Relaxed surfaces of Mg2Ni9Co3P7 (P-6)

Miller indices refer to the conventional cell with roughly a = 9.0 Å, c = 3.5 Å. A slab's termination, or an adsorbate's site, needn't be the most stable one. Unless it was free, the lattice is the bulk crystal's, which may come from another functional.

A (10-11) slab with C added as an adsorbate (1 C, 18 Co, 12 Mg, 54 Ni and 42 P atoms), relaxed in RPBE with the first 78 atoms held:
127
Lattice="9.1588 0 0 -0.0004 17.3512 0 0 0 23.86" pbc="T T F"
Mg 0.042 4.214 6.228
Mg 4.621 12.89 6.228
Co 6.05 8.194 6.311
Co 1.47 16.869 6.311
P 0.818 1.617 6.657
Ni 2.819 5.431 6.709
Ni 6.627 5.746 6.739
P 5.397 10.293 6.657
Ni 7.399 14.107 6.709
Ni 2.047 14.421 6.739
Mg 4.537 1.103 6.77
Mg 9.116 9.778 6.77
Ni 7.799 1.949 7.081
P 4.638 6.595 7.053
Ni 3.219 10.625 7.081
P 0.058 15.271 7.053
P 7.802 7.507 7.348
P 3.222 16.183 7.348
Ni 0.814 7.172 7.438
Ni 5.394 15.847 7.438
Ni 2.263 3.138 7.495
Ni 6.842 11.813 7.495
P 6.883 3.834 7.668
P 2.304 12.509 7.668
P 6.761 0.108 7.957
Ni 4.392 8.647 8.026
P 2.182 8.784 7.957
Ni 8.971 17.323 8.026
Co 4.754 4.529 8.128
Co 0.175 13.205 8.128
Ni 2.334 0.741 8.346
P 1.409 5.167 8.303
Ni 6.913 9.417 8.346
P 5.988 13.843 8.303
Ni 8.359 5.525 8.523
Ni 3.779 14.2 8.523
Ni 5.998 2.045 8.88
Ni 1.419 10.721 8.88
P 3.815 2.319 9.002
Co 2.917 6.702 9.022
P 8.394 10.994 9.002
Co 7.496 15.378 9.022
Co 6.096 6.933 9.124
Co 1.516 15.608 9.124
Mg 0 2.85 9.237
Mg 4.579 11.525 9.237
Ni 2.768 4.159 9.817
Mg 0 8.396 9.772
Ni 7.347 12.835 9.817
Mg 4.579 17.071 9.772
Ni 6.534 4.386 9.918
Ni 1.954 13.062 9.918
P 0.827 0.265 10.014
P 5.406 8.941 10.014
Ni 7.705 0.496 10.116
Ni 3.125 9.171 10.116
P 4.579 5.266 10.308
P 0 13.942 10.308
Ni 0.819 5.753 10.524
Ni 5.398 14.429 10.524
Ni 2.283 1.806 10.697
P 7.754 6.135 10.693
Ni 6.862 10.482 10.697
P 3.174 14.811 10.693
P 6.973 2.419 10.969
P 2.393 11.094 10.969
Co 4.725 2.877 11.172
P 2.169 7.345 11.23
Ni 4.436 7.253 11.189
Co 0.146 11.553 11.172
Ni 9.015 15.929 11.189
P 6.748 16.021 11.23
P 1.36 3.727 11.549
Ni 6.921 8 11.52
P 5.939 12.403 11.549
Ni 2.341 16.675 11.52
Ni 8.331 4.11 11.718
Ni 3.751 12.786 11.718
Ni 6.051 0.63 12.079
Ni 1.473 9.311 12.074
P 3.838 0.889 12.171
Co 2.835 5.328 12.165
P 8.404 9.562 12.193
Co 7.383 14.022 12.17
Co 6.121 5.506 12.313
Co 1.623 14.218 12.344
Mg 0.033 1.384 12.527
Mg 4.582 10.072 12.516
Ni 2.728 2.675 12.941
Mg 0.109 6.89 12.994
Ni 7.312 11.356 12.961
Mg 4.546 15.586 12.982
Ni 6.533 2.997 13.123
Ni 1.911 11.65 13.129
P 5.386 7.544 13.29
Ni 3.095 7.779 13.316
P 0.85 16.228 13.326
Ni 7.689 16.48 13.346
P 4.565 3.823 13.558
P 9.124 12.463 13.623
Ni 0.862 4.323 13.701
Ni 5.402 13.039 13.694
P 7.801 4.708 13.949
P 3.178 13.356 13.934
Ni 2.412 0.395 13.991
Ni 6.829 9.124 13.963
Co 4.746 1.484 14.205
Ni 4.399 5.853 14.233
Co 0.134 9.989 14.198
Ni 8.985 14.519 14.206
P 6.993 1.061 14.307
P 2.392 9.716 14.306
Ni 7.059 6.69 14.459
P 6.8 14.659 14.523
P 2.233 5.929 14.631
Ni 2.411 15.257 14.605
Ni 8.435 2.679 14.704
Ni 3.821 11.357 14.7
P 1.425 2.289 14.843
P 5.968 11.017 14.847
Co 2.941 3.878 15.04
Co 7.465 12.62 15.049
Ni 5.794 16.628 15.007
Ni 1.39 7.916 15.108
C 4.011 0.122 15.169
P 8.42 8.203 15.302
P 3.815 16.083 16.155

A (10-11) slab with C added as an adsorbate (1 C, 18 Co, 12 Mg, 54 Ni and 42 P atoms), relaxed in RPBE with the first 80 atoms held:
127
Lattice="9.1588 0 0 -0.0004 17.3512 0 0 0 23.86" pbc="T T F"
P 8.417 8.217 6.049
P 3.837 16.893 6.049
Co 2.918 3.913 6.305
Ni 1.384 7.934 6.26
Co 7.498 12.589 6.305
Ni 5.963 16.61 6.26
P 1.391 2.341 6.512
P 5.97 11.017 6.512
Ni 8.403 2.691 6.667
P 2.226 5.951 6.72
Ni 3.824 11.367 6.667
P 6.805 14.626 6.72
Ni 7.049 6.703 6.886
Ni 2.469 15.378 6.886
P 6.964 1.058 7.062
Co 4.702 1.334 7.14
Ni 4.41 5.886 7.06
P 2.385 9.734 7.062
Co 0.122 10.009 7.14
Ni 8.989 14.561 7.06
Ni 2.249 0.457 7.4
P 7.772 4.715 7.413
Ni 6.828 9.132 7.4
P 3.192 13.391 7.413
Ni 0.843 4.345 7.661
Ni 5.423 13.02 7.661
P 4.545 3.861 7.792
P 9.124 12.537 7.792
P 5.378 7.556 8.066
Ni 3.089 7.785 8.052
P 0.799 16.232 8.066
Ni 7.668 16.46 8.052
Ni 6.492 2.99 8.225
Ni 1.912 11.665 8.225
Ni 2.73 2.686 8.397
Mg 0.092 6.903 8.37
Ni 7.309 11.362 8.397
Mg 4.671 15.578 8.37
Mg 0 1.425 8.909
Mg 4.579 10.101 8.909
Co 6.096 5.508 9.022
Co 1.516 14.184 9.022
P 3.815 0.894 9.144
Co 2.917 5.277 9.124
P 8.394 9.57 9.144
Co 7.496 13.953 9.124
Ni 5.998 0.62 9.266
Ni 1.419 9.296 9.266
Ni 8.331 4.11 9.641
Ni 3.751 12.786 9.641
P 1.36 3.727 9.811
Ni 6.921 8 9.84
P 5.939 12.403 9.811
Ni 2.341 16.675 9.84
P 2.169 7.345 10.13
P 6.748 16.021 10.13
Co 4.725 2.877 10.188
Ni 4.436 7.253 10.171
Co 0.146 11.553 10.188
Ni 9.015 15.929 10.171
P 6.973 2.419 10.391
P 2.393 11.094 10.391
Ni 2.283 1.806 10.663
P 7.754 6.135 10.667
Ni 6.862 10.482 10.663
P 3.174 14.811 10.667
Ni 0.819 5.753 10.836
Ni 5.398 14.429 10.836
P 4.579 5.266 11.052
P 0 13.942 11.052
Ni 7.705 0.496 11.244
Ni 3.125 9.171 11.244
P 0.827 0.265 11.346
P 5.406 8.941 11.346
Ni 6.534 4.386 11.442
Ni 1.954 13.062 11.442
Ni 2.768 4.159 11.543
Ni 7.347 12.835 11.543
Mg 0 8.396 11.587
Mg 4.579 17.071 11.587
Mg 0.006 2.83 12.123
Co 5.979 6.904 12.198
Mg 4.589 11.524 12.151
Co 1.452 15.578 12.19
P 3.808 2.265 12.274
Co 7.476 15.398 12.299
Co 3.026 6.674 12.408
P 8.364 11.033 12.389
Ni 6.004 2.035 12.478
Ni 1.392 10.742 12.494
Ni 8.364 5.553 12.828
Ni 3.774 14.254 12.829
Ni 2.347 0.736 13.03
Ni 6.928 9.424 13.012
P 5.977 13.87 13.05
P 1.418 5.174 13.063
Co 0.169 13.223 13.234
Ni 4.397 8.742 13.332
Ni 8.963 17.303 13.324
P 6.746 0.114 13.412
P 2.181 8.82 13.41
Co 4.704 4.043 13.506
P 6.957 3.82 13.677
P 2.298 12.533 13.685
Ni 2.232 3.117 13.932
Ni 0.863 7.158 13.929
Ni 6.818 11.852 13.873
P 7.838 7.514 14.033
Ni 5.405 15.857 13.963
P 3.261 16.25 14.092
Ni 7.809 1.927 14.283
P 4.611 6.702 14.287
Ni 3.203 10.663 14.305
P 0.059 15.262 14.312
Ni 6.551 5.765 14.507
Mg 9.116 9.779 14.604
Ni 7.383 14.139 14.648
Ni 2.069 14.452 14.596
Mg 4.479 1.42 14.717
P 0.785 1.563 14.737
Ni 2.949 5.314 14.693
P 5.397 10.333 14.728
C 3.75 3.628 14.947
Co 6.067 8.218 15.024
Mg 0.022 4.193 15.115
Mg 4.608 12.933 15.138
Co 1.447 16.841 15.06

A (10-11) slab (18 Co, 12 Mg, 54 Ni and 42 P atoms), relaxed in RPBE with the first 78 atoms held:
126
Lattice="9.1588 0 0 -0.0004 17.3512 0 0 0 23.86" pbc="T T F"
Mg 0.042 4.214 6.228
Mg 4.621 12.89 6.228
Co 6.05 8.194 6.311
Co 1.47 16.869 6.311
P 0.818 1.617 6.657
Ni 2.819 5.431 6.709
Ni 6.627 5.746 6.739
P 5.397 10.293 6.657
Ni 7.399 14.107 6.709
Ni 2.047 14.421 6.739
Mg 4.537 1.103 6.77
Mg 9.116 9.778 6.77
Ni 7.799 1.949 7.081
P 4.638 6.595 7.053
Ni 3.219 10.625 7.081
P 0.058 15.271 7.053
P 7.802 7.507 7.348
P 3.222 16.183 7.348
Ni 0.814 7.172 7.438
Ni 5.394 15.847 7.438
Ni 2.263 3.138 7.495
Ni 6.842 11.813 7.495
P 6.883 3.834 7.668
P 2.304 12.509 7.668
P 6.761 0.108 7.957
Ni 4.392 8.647 8.026
P 2.182 8.784 7.957
Ni 8.971 17.323 8.026
Co 4.754 4.529 8.128
Co 0.175 13.205 8.128
Ni 2.334 0.741 8.346
P 1.409 5.167 8.303
Ni 6.913 9.417 8.346
P 5.988 13.843 8.303
Ni 8.359 5.525 8.523
Ni 3.779 14.2 8.523
Ni 5.998 2.045 8.88
Ni 1.419 10.721 8.88
P 3.815 2.319 9.002
Co 2.917 6.702 9.022
P 8.394 10.994 9.002
Co 7.496 15.378 9.022
Co 6.096 6.933 9.124
Co 1.516 15.608 9.124
Mg 0 2.85 9.237
Mg 4.579 11.525 9.237
Ni 2.768 4.159 9.817
Mg 0 8.396 9.772
Ni 7.347 12.835 9.817
Mg 4.579 17.071 9.772
Ni 6.534 4.386 9.918
Ni 1.954 13.062 9.918
P 0.827 0.265 10.014
P 5.406 8.941 10.014
Ni 7.705 0.496 10.116
Ni 3.125 9.171 10.116
P 4.579 5.266 10.308
P 0 13.942 10.308
Ni 0.819 5.753 10.524
Ni 5.398 14.429 10.524
Ni 2.283 1.806 10.697
P 7.754 6.135 10.693
Ni 6.862 10.482 10.697
P 3.174 14.811 10.693
P 6.973 2.419 10.969
P 2.393 11.094 10.969
Co 4.725 2.877 11.172
P 2.169 7.345 11.23
Ni 4.436 7.253 11.189
Co 0.146 11.553 11.172
Ni 9.015 15.929 11.189
P 6.748 16.021 11.23
P 1.36 3.727 11.549
Ni 6.921 8 11.52
P 5.939 12.403 11.549
Ni 2.341 16.675 11.52
Ni 8.331 4.11 11.718
Ni 3.751 12.786 11.718
Ni 6.055 0.637 12.075
Ni 1.475 9.312 12.075
P 3.83 0.887 12.189
Co 2.8 5.349 12.187
P 8.408 9.563 12.189
Co 7.367 14.031 12.193
Co 6.142 5.512 12.312
Co 1.568 14.191 12.313
Mg 0.003 1.402 12.524
Mg 4.58 10.079 12.523
Ni 2.741 2.68 12.958
Mg 0.093 6.901 12.987
Ni 7.32 11.357 12.959
Mg 4.663 15.579 12.99
Ni 6.512 2.982 13.136
Ni 1.931 11.658 13.136
P 5.392 7.543 13.289
Ni 3.11 7.792 13.317
P 0.815 16.218 13.29
Ni 7.692 16.471 13.317
P 4.562 3.782 13.621
P 9.14 12.454 13.629
Ni 0.845 4.328 13.697
Ni 5.421 13.003 13.696
P 7.779 4.708 13.946
P 3.196 13.384 13.947
Ni 2.262 0.446 13.958
Ni 6.838 9.124 13.956
Co 4.718 1.33 14.198
Ni 4.404 5.839 14.219
Co 0.138 10.005 14.198
Ni 8.982 14.513 14.216
P 6.98 1.052 14.314
P 2.4 9.727 14.313
Ni 7.054 6.692 14.471
Ni 2.471 15.365 14.479
P 2.231 5.943 14.599
P 6.808 14.62 14.593
Ni 8.409 2.694 14.718
Ni 3.826 11.37 14.717
P 1.396 2.325 14.855
P 5.972 11.002 14.855
Co 2.913 3.904 15.058
Ni 1.389 7.924 15.092
Co 7.486 12.583 15.06
Ni 5.968 16.6 15.09
P 8.423 8.209 15.302
P 3.844 16.883 15.308

A (10-11) slab with O added as an adsorbate (18 Co, 12 Mg, 54 Ni, 1 O and 42 P atoms), relaxed in RPBE with the first 80 atoms held:
127
Lattice="9.1588 0 0 -0.0004 17.3512 0 0 0 23.86" pbc="T T F"
P 8.417 8.217 6.049
P 3.837 16.893 6.049
Co 2.918 3.913 6.305
Ni 1.384 7.934 6.26
Co 7.498 12.589 6.305
Ni 5.963 16.61 6.26
P 1.391 2.341 6.512
P 5.97 11.017 6.512
Ni 8.403 2.691 6.667
P 2.226 5.951 6.72
Ni 3.824 11.367 6.667
P 6.805 14.626 6.72
Ni 7.049 6.703 6.886
Ni 2.469 15.378 6.886
P 6.964 1.058 7.062
Co 4.702 1.334 7.14
Ni 4.41 5.886 7.06
P 2.385 9.734 7.062
Co 0.122 10.009 7.14
Ni 8.989 14.561 7.06
Ni 2.249 0.457 7.4
P 7.772 4.715 7.413
Ni 6.828 9.132 7.4
P 3.192 13.391 7.413
Ni 0.843 4.345 7.661
Ni 5.423 13.02 7.661
P 4.545 3.861 7.792
P 9.124 12.537 7.792
P 5.378 7.556 8.066
Ni 3.089 7.785 8.052
P 0.799 16.232 8.066
Ni 7.668 16.46 8.052
Ni 6.492 2.99 8.225
Ni 1.912 11.665 8.225
Ni 2.73 2.686 8.397
Mg 0.092 6.903 8.37
Ni 7.309 11.362 8.397
Mg 4.671 15.578 8.37
Mg 0 1.425 8.909
Mg 4.579 10.101 8.909
Co 6.096 5.508 9.022
Co 1.516 14.184 9.022
P 3.815 0.894 9.144
Co 2.917 5.277 9.124
P 8.394 9.57 9.144
Co 7.496 13.953 9.124
Ni 5.998 0.62 9.266
Ni 1.419 9.296 9.266
Ni 8.331 4.11 9.641
Ni 3.751 12.786 9.641
P 1.36 3.727 9.811
Ni 6.921 8 9.84
P 5.939 12.403 9.811
Ni 2.341 16.675 9.84
P 2.169 7.345 10.13
P 6.748 16.021 10.13
Co 4.725 2.877 10.188
Ni 4.436 7.253 10.171
Co 0.146 11.553 10.188
Ni 9.015 15.929 10.171
P 6.973 2.419 10.391
P 2.393 11.094 10.391
Ni 2.283 1.806 10.663
P 7.754 6.135 10.667
Ni 6.862 10.482 10.663
P 3.174 14.811 10.667
Ni 0.819 5.753 10.836
Ni 5.398 14.429 10.836
P 4.579 5.266 11.052
P 0 13.942 11.052
Ni 7.705 0.496 11.244
Ni 3.125 9.171 11.244
P 0.827 0.265 11.346
P 5.406 8.941 11.346
Ni 6.534 4.386 11.442
Ni 1.954 13.062 11.442
Ni 2.768 4.159 11.543
Ni 7.347 12.835 11.543
Mg 0 8.396 11.587
Mg 4.579 17.071 11.587
Mg 0.018 2.836 12.14
Mg 4.504 11.547 12.133
Co 6.043 6.914 12.196
Co 1.433 15.554 12.211
Co 2.912 6.7 12.288
Co 7.517 15.379 12.316
P 3.774 2.34 12.395
P 8.36 11.034 12.416
Ni 5.968 2.058 12.495
Ni 1.413 10.785 12.54
Ni 8.355 5.547 12.833
Ni 3.796 14.374 12.765
Ni 2.326 0.713 13.036
Ni 6.927 9.43 13.043
P 5.952 13.875 13.049
P 1.403 5.168 13.054
Co 4.749 4.521 13.231
Co 0.12 13.114 13.21
Ni 4.384 8.632 13.324
Ni 8.966 17.334 13.327
P 6.761 0.134 13.413
P 2.172 8.789 13.356
P 6.887 3.839 13.687
Ni 6.678 11.863 13.816
Ni 2.238 3.133 13.887
Ni 0.827 7.18 13.906
Ni 5.419 15.875 13.953
P 7.822 7.525 14.056
P 3.217 16.103 14.089
P 0.054 15.239 14.224
Ni 7.81 1.962 14.278
P 4.633 6.589 14.304
Ni 3.227 10.593 14.269
Ni 1.993 14.226 14.481
Mg 4.512 1.063 14.588
Ni 2.813 5.436 14.642
Ni 6.626 5.756 14.599
P 1.606 12.053 14.585
Ni 7.382 14.14 14.625
P 0.822 1.576 14.729
P 5.377 10.281 14.708
Mg 9.076 9.764 14.809
Co 6.036 8.186 15.048
Mg 4.346 12.896 15.001
Co 1.442 16.784 15.033
Mg 0.038 4.213 15.132
O 0.74 11.306 15.714

A (10-11) slab with O added as an adsorbate (18 Co, 12 Mg, 54 Ni, 1 O and 42 P atoms), relaxed in RPBE with the first 80 atoms held:
127
Lattice="9.1588 0 0 -0.0004 17.3512 0 0 0 23.86" pbc="T T F"
P 8.417 8.217 6.049
P 3.837 16.893 6.049
Co 2.918 3.913 6.305
Ni 1.384 7.934 6.26
Co 7.498 12.589 6.305
Ni 5.963 16.61 6.26
P 1.391 2.341 6.512
P 5.97 11.017 6.512
Ni 8.403 2.691 6.667
P 2.226 5.951 6.72
Ni 3.824 11.367 6.667
P 6.805 14.626 6.72
Ni 7.049 6.703 6.886
Ni 2.469 15.378 6.886
P 6.964 1.058 7.062
Co 4.702 1.334 7.14
Ni 4.41 5.886 7.06
P 2.385 9.734 7.062
Co 0.122 10.009 7.14
Ni 8.989 14.561 7.06
Ni 2.249 0.457 7.4
P 7.772 4.715 7.413
Ni 6.828 9.132 7.4
P 3.192 13.391 7.413
Ni 0.843 4.345 7.661
Ni 5.423 13.02 7.661
P 4.545 3.861 7.792
P 9.124 12.537 7.792
P 5.378 7.556 8.066
Ni 3.089 7.785 8.052
P 0.799 16.232 8.066
Ni 7.668 16.46 8.052
Ni 6.492 2.99 8.225
Ni 1.912 11.665 8.225
Ni 2.73 2.686 8.397
Mg 0.092 6.903 8.37
Ni 7.309 11.362 8.397
Mg 4.671 15.578 8.37
Mg 0 1.425 8.909
Mg 4.579 10.101 8.909
Co 6.096 5.508 9.022
Co 1.516 14.184 9.022
P 3.815 0.894 9.144
Co 2.917 5.277 9.124
P 8.394 9.57 9.144
Co 7.496 13.953 9.124
Ni 5.998 0.62 9.266
Ni 1.419 9.296 9.266
Ni 8.331 4.11 9.641
Ni 3.751 12.786 9.641
P 1.36 3.727 9.811
Ni 6.921 8 9.84
P 5.939 12.403 9.811
Ni 2.341 16.675 9.84
P 2.169 7.345 10.13
P 6.748 16.021 10.13
Co 4.725 2.877 10.188
Ni 4.436 7.253 10.171
Co 0.146 11.553 10.188
Ni 9.015 15.929 10.171
P 6.973 2.419 10.391
P 2.393 11.094 10.391
Ni 2.283 1.806 10.663
P 7.754 6.135 10.667
Ni 6.862 10.482 10.663
P 3.174 14.811 10.667
Ni 0.819 5.753 10.836
Ni 5.398 14.429 10.836
P 4.579 5.266 11.052
P 0 13.942 11.052
Ni 7.705 0.496 11.244
Ni 3.125 9.171 11.244
P 0.827 0.265 11.346
P 5.406 8.941 11.346
Ni 6.534 4.386 11.442
Ni 1.954 13.062 11.442
Ni 2.768 4.159 11.543
Ni 7.347 12.835 11.543
Mg 0 8.396 11.587
Mg 4.579 17.071 11.587
Mg 4.588 11.518 12.141
Mg 9.124 2.831 12.178
Co 6.088 6.927 12.189
Co 1.395 15.582 12.214
Co 2.897 6.71 12.287
Co 7.565 15.392 12.348
P 3.78 2.344 12.372
P 8.362 11.03 12.388
Ni 5.966 2.056 12.466
Ni 1.389 10.728 12.482
Ni 8.344 5.505 12.849
Ni 3.775 14.229 12.834
Ni 2.382 0.684 12.978
Ni 6.9 9.428 13.021
P 1.396 5.159 13.058
P 5.999 13.856 13.053
Co 4.725 4.594 13.227
Co 0.158 13.194 13.223
Ni 4.38 8.643 13.331
P 6.769 0.113 13.373
Ni 8.996 0.126 13.369
P 2.167 8.785 13.394
P 6.803 3.855 13.692
P 2.291 12.521 13.688
Ni 2.194 3.13 13.828
Ni 0.811 7.16 13.918
Ni 6.813 11.832 13.884
Ni 5.428 15.849 13.913
P 7.8 7.515 14.016
P 3.271 16.194 14.071
P 4.613 6.621 14.344
Ni 3.196 10.627 14.272
P 0.046 15.332 14.262
Ni 7.536 1.931 14.385
Mg 4.57 1.135 14.609
Ni 6.607 5.774 14.609
Mg 9.116 9.772 14.594
Ni 7.413 14.13 14.642
Ni 2.022 14.45 14.584
Ni 2.792 5.454 14.652
P 5.37 10.303 14.71
P 0.874 1.628 14.801
Co 1.488 16.901 15.034
Co 6.047 8.212 15.052
Mg 4.602 12.903 15.12
Mg 0 4.381 15.234
O 8.946 2.448 15.788

A (10-11) slab (18 Co, 12 Mg, 54 Ni and 42 P atoms), relaxed in RPBE with the first 80 atoms held:
126
Lattice="9.1588 0 0 -0.0004 17.3512 0 0 0 23.86" pbc="T T F"
P 8.417 8.217 6.049
P 3.837 16.893 6.049
Co 2.918 3.913 6.305
Ni 1.384 7.934 6.26
Co 7.498 12.589 6.305
Ni 5.963 16.61 6.26
P 1.391 2.341 6.512
P 5.97 11.017 6.512
Ni 8.403 2.691 6.667
P 2.226 5.951 6.72
Ni 3.824 11.367 6.667
P 6.805 14.626 6.72
Ni 7.049 6.703 6.886
Ni 2.469 15.378 6.886
P 6.964 1.058 7.062
Co 4.702 1.334 7.14
Ni 4.41 5.886 7.06
P 2.385 9.734 7.062
Co 0.122 10.009 7.14
Ni 8.989 14.561 7.06
Ni 2.249 0.457 7.4
P 7.772 4.715 7.413
Ni 6.828 9.132 7.4
P 3.192 13.391 7.413
Ni 0.843 4.345 7.661
Ni 5.423 13.02 7.661
P 4.545 3.861 7.792
P 9.124 12.537 7.792
P 5.378 7.556 8.066
Ni 3.089 7.785 8.052
P 0.799 16.232 8.066
Ni 7.668 16.46 8.052
Ni 6.492 2.99 8.225
Ni 1.912 11.665 8.225
Ni 2.73 2.686 8.397
Mg 0.092 6.903 8.37
Ni 7.309 11.362 8.397
Mg 4.671 15.578 8.37
Mg 0 1.425 8.909
Mg 4.579 10.101 8.909
Co 6.096 5.508 9.022
Co 1.516 14.184 9.022
P 3.815 0.894 9.144
Co 2.917 5.277 9.124
P 8.394 9.57 9.144
Co 7.496 13.953 9.124
Ni 5.998 0.62 9.266
Ni 1.419 9.296 9.266
Ni 8.331 4.11 9.641
Ni 3.751 12.786 9.641
P 1.36 3.727 9.811
Ni 6.921 8 9.84
P 5.939 12.403 9.811
Ni 2.341 16.675 9.84
P 2.169 7.345 10.13
P 6.748 16.021 10.13
Co 4.725 2.877 10.188
Ni 4.436 7.253 10.171
Co 0.146 11.553 10.188
Ni 9.015 15.929 10.171
P 6.973 2.419 10.391
P 2.393 11.094 10.391
Ni 2.283 1.806 10.663
P 7.754 6.135 10.667
Ni 6.862 10.482 10.663
P 3.174 14.811 10.667
Ni 0.819 5.753 10.836
Ni 5.398 14.429 10.836
P 4.579 5.266 11.052
P 0 13.942 11.052
Ni 7.705 0.496 11.244
Ni 3.125 9.171 11.244
P 0.827 0.265 11.346
P 5.406 8.941 11.346
Ni 6.534 4.386 11.442
Ni 1.954 13.062 11.442
Ni 2.768 4.159 11.543
Ni 7.347 12.835 11.543
Mg 0 8.396 11.587
Mg 4.579 17.071 11.587
Mg 0.011 2.835 12.147
Mg 4.59 11.511 12.147
Co 6.04 6.913 12.2
Co 1.457 15.587 12.201
Co 2.916 6.708 12.297
Co 7.496 15.383 12.298
P 3.779 2.355 12.39
P 8.359 11.031 12.391
Ni 5.966 2.057 12.486
Ni 1.387 10.731 12.487
Ni 8.35 5.54 12.832
Ni 3.77 14.217 12.832
Ni 2.321 0.755 13.022
Ni 6.901 9.431 13.022
P 1.403 5.178 13.051
P 5.982 13.853 13.051
Co 4.746 4.539 13.233
Co 0.167 13.211 13.234
Ni 4.384 8.656 13.334
Ni 8.962 17.332 13.334
P 6.75 0.12 13.397
P 2.172 8.794 13.397
P 6.874 3.842 13.687
P 2.295 12.517 13.686
Ni 2.233 3.163 13.883
Ni 0.815 7.175 13.921
Ni 6.812 11.839 13.883
Ni 5.394 15.85 13.92
P 7.801 7.52 14.013
P 3.222 16.195 14.016
Ni 7.78 1.957 14.28
P 4.637 6.61 14.311
Ni 3.201 10.632 14.279
P 0.057 15.284 14.308
Mg 4.53 1.101 14.593
Ni 2.81 5.463 14.644
Ni 6.624 5.758 14.609
Mg 9.109 9.776 14.595
Ni 7.389 14.138 14.644
Ni 2.044 14.433 14.609
P 0.798 1.627 14.716
P 5.377 10.303 14.716
Co 1.467 16.877 15.049
Mg 0.021 4.233 15.131
Co 6.048 8.203 15.051
Mg 4.601 12.909 15.132
